Relaxed structures from a DFT study of these cases:
- rutile TiO2 with 4 In for Ti and 4 Sb for Ti in 8 formula units; lowest arrangement found, stress-free
- anatase TiO2 with 4 In for Ti and 4 Sb for Ti in 8 formula units; lowest arrangement found, stress-free
- α-PbO2-type TiO2 with 4 In for Ti and 4 Sb for Ti in 8 formula units; lowest arrangement found, stress-free

They can include metastable forms, forms that only their symmetry keeps from distorting, and reference structures, such as a clean host or a free molecule. Many lattices were held, and may come from another functional. Learned potentials proposed many of the starting structures, and made any amorphous part.

A crystal, started in the rutile structure (InSbO4), loosely relaxed in PBEsol with the lattice free:
{"group": "Cmmm", "cell": {"a": 6.663, "b": 6.977, "c": 3.201}, "sites": [["In", "2a", 0, 0, 0], ["O", "4h", 0.2066, 0, 0.5], ["O", "4i", 0, 0.3167, 0], ["Sb", "2c", 0, 0.5, 0.5]]}

A crystal, started in the rutile structure (InSbO4), relaxed in PBEsol with the lattice free:
{"group": "P-42_1m", "cell": {"a": 4.774, "c": 6.481}, "sites": [["In", "2c", 0, 0.5, 0.6217], ["O", "4e", 0.1888, 0.6888, 0.3541], ["O", "4e", 0.1985, 0.6985, 0.8904], ["Sb", "2c", 0, 0.5, 0.1228]]}

A crystal, started in the rutile structure (InSbO4), relaxed in r2SCAN+rVV10 with the lattice free:
{"group": "P-42_1m", "cell": {"a": 4.748, "c": 6.466}, "sites": [["In", "2c", 0, 0.5, 0.6216], ["O", "4e", 0.189, 0.689, 0.3529], ["O", "4e", 0.1994, 0.6994, 0.8914], ["Sb", "2c", 0, 0.5, 0.1224]]}

A crystal, started in the rutile structure (InSbO4), relaxed in LDA with the lattice free:
{"group": "P-42_1m", "cell": {"a": 4.727, "c": 6.437}, "sites": [["In", "2c", 0, 0.5, 0.6215], ["O", "4e", 0.1892, 0.6892, 0.3543], ["O", "4e", 0.1986, 0.6986, 0.8903], ["Sb", "2c", 0, 0.5, 0.1229]]}

A crystal, started in the columbite structure (InSbO4), loosely relaxed in PBEsol with the lattice free:
{"group": "P2_1/c", "cell": {"a": 7.526, "b": 5.256, "c": 7.454, "beta": 100.91}, "sites": [["In", "4e", 0.3417, 0.2433, 0.1428], ["O", "4e", 0.068, 0.0782, 0.6918], ["O", "4e", 0.1774, 0.6006, 0.5645], ["O", "4e", 0.3092, 0.0551, 0.3972], ["O", "4e", 0.4007, 0.568, 0.3153], ["Sb", "4e", 0.169, 0.7479, 0.3157]]}

A crystal, started in the columbite structure (InSbO4), relaxed in PBEsol with the lattice free:
{"group": "P2/c", "cell": {"a": 4.822, "b": 5.772, "c": 5.243, "beta": 93.01}, "sites": [["In", "2f", 0.5, 0.3288, 0.75], ["O", "4g", 0.22, 0.0984, 0.9377], ["O", "4g", 0.2589, 0.3842, 0.406], ["Sb", "2e", 0, 0.1623, 0.25]]}

A crystal, started in the columbite structure (InSbO4), loosely relaxed in r2SCAN+rVV10 with the lattice free:
{"group": "P2/c", "cell": {"a": 4.806, "b": 5.747, "c": 5.222, "beta": 92.87}, "sites": [["In", "2f", 0.5, 0.329, 0.75], ["O", "4g", 0.219, 0.0988, 0.9372], ["O", "4g", 0.2584, 0.3831, 0.4051], ["Sb", "2e", 0, 0.1621, 0.25]]}

A crystal, started in the columbite structure (InSbO4), loosely relaxed in LDA with the lattice free:
{"group": "P2/c", "cell": {"a": 4.779, "b": 5.714, "c": 5.199, "beta": 92.78}, "sites": [["In", "2f", 0.5, 0.3283, 0.75], ["O", "4g", 0.2204, 0.0981, 0.9369], ["O", "4g", 0.2591, 0.3854, 0.4064], ["Sb", "2e", 0, 0.1636, 0.25]]}
